Relaxed structures: Cr(110) on Al2SiO5(101) (andalusite structure)

The metal film is strained to fit the substrate, and the learned potential PET-MAD placed it. DFT then relaxed the substrate's upper half and the film's two nearest planes, with the rest of the film rigid.

The substrate's slab alone (16 Al, 40 O and 8 Si atoms), relaxed in r2SCAN+rVV10:
64
Lattice="0 7.8791 0 -9.5476 0 0 0 0 27.1511" pbc="T T F"
O -7.305 1.103 5.501
O -2.531 2.836 5.5
O -4.543 0.967 5.743
O -9.317 2.972 5.743
Al -6.015 0.348 6.413
Si -3.377 1.837 6.405
Si -8.151 2.102 6.405
Al -1.241 3.59 6.412
O -2.306 0.673 6.986
O -7.08 3.266 6.986
O -2.129 5.022 7.153
O -6.903 6.795 7.153
Al -7.286 5.05 7.293
Al -2.513 6.768 7.293
O -8.707 1.139 7.701
O -3.933 2.8 7.701
O -8.966 5.073 7.666
O -4.192 6.745 7.666
O -6.07 1.129 8.038
O -1.296 2.809 8.038
Al -0.879 1.085 8.238
Al -5.653 2.854 8.237
O -5.854 4.717 8.269
O -1.081 7.101 8.269
Al -7.319 0.048 8.715
Al -2.545 3.891 8.715
Si -4.902 5.906 8.825
Si -0.128 5.912 8.825
O -3.765 5.032 9.601
O -8.539 6.787 9.601
O -1.005 4.984 9.797
O -5.779 6.835 9.797
O -0.839 1.034 10.058
O -5.613 2.905 10.058
O -7.657 1.057 10.276
O -2.884 2.881 10.275
Si -6.51 1.969 11.016
Si -1.737 1.969 11.016
Al -4.069 4.01 11.166
Al -8.842 7.807 11.167
O -5.556 0.79 11.596
O -0.783 3.148 11.596
Al -0.968 5.017 11.636
Al -5.742 6.8 11.636
O -5.322 5.077 11.841
O -0.548 6.739 11.84
O -2.454 1.123 12.16
O -7.228 2.814 12.16
O -2.687 5.092 12.177
O -7.461 6.725 12.177
Al -4.121 1.123 12.566
Al -8.896 2.815 12.566
O -9.267 1.071 12.727
O -4.493 2.867 12.727
O -9.099 4.597 12.885
O -4.325 7.22 12.885
Al -5.369 4.298 13.468
Si -8.019 5.753 13.466
Si -3.245 6.063 13.467
Al -0.595 7.519 13.468
O -6.858 4.879 14.127
O -2.083 6.937 14.127
O -4.089 5.066 14.378
O -8.862 6.75 14.377

The strained film alone (48 Cr atoms), relaxed in r2SCAN+rVV10:
48
Lattice="0 7.8791 0 -9.5476 0 0 0 0 27.1511" pbc="T T F"
Cr -8.276 0.847 16.374
Cr -5.093 0.847 16.374
Cr -1.911 0.847 16.374
Cr -6.685 2.816 16.374
Cr -3.502 2.816 16.374
Cr -0.32 2.816 16.374
Cr -8.276 4.786 16.374
Cr -5.093 4.786 16.374
Cr -1.911 4.786 16.374
Cr -6.685 6.756 16.374
Cr -3.502 6.756 16.374
Cr -0.32 6.756 16.374
Cr -6.685 0.846 18.479
Cr -3.503 0.846 18.479
Cr -0.32 0.846 18.479
Cr -8.277 2.816 18.479
Cr -5.094 2.816 18.479
Cr -1.912 2.816 18.479
Cr -6.685 4.786 18.479
Cr -3.503 4.786 18.479
Cr -0.32 4.786 18.479
Cr -8.277 6.756 18.479
Cr -5.094 6.756 18.479
Cr -1.912 6.756 18.479
Cr -8.277 0.846 20.593
Cr -5.095 0.846 20.593
Cr -1.912 0.846 20.593
Cr -6.686 2.816 20.593
Cr -3.503 2.816 20.593
Cr -0.321 2.816 20.593
Cr -8.277 4.786 20.593
Cr -5.095 4.786 20.593
Cr -1.912 4.786 20.593
Cr -6.686 6.756 20.593
Cr -3.503 6.756 20.593
Cr -0.321 6.756 20.593
Cr -6.686 0.846 22.675
Cr -3.503 0.846 22.675
Cr -0.321 0.846 22.675
Cr -8.277 2.816 22.675
Cr -5.095 2.816 22.675
Cr -1.912 2.816 22.675
Cr -6.686 4.786 22.675
Cr -3.503 4.786 22.675
Cr -0.321 4.786 22.675
Cr -8.277 6.756 22.675
Cr -5.095 6.756 22.675
Cr -1.912 6.756 22.675
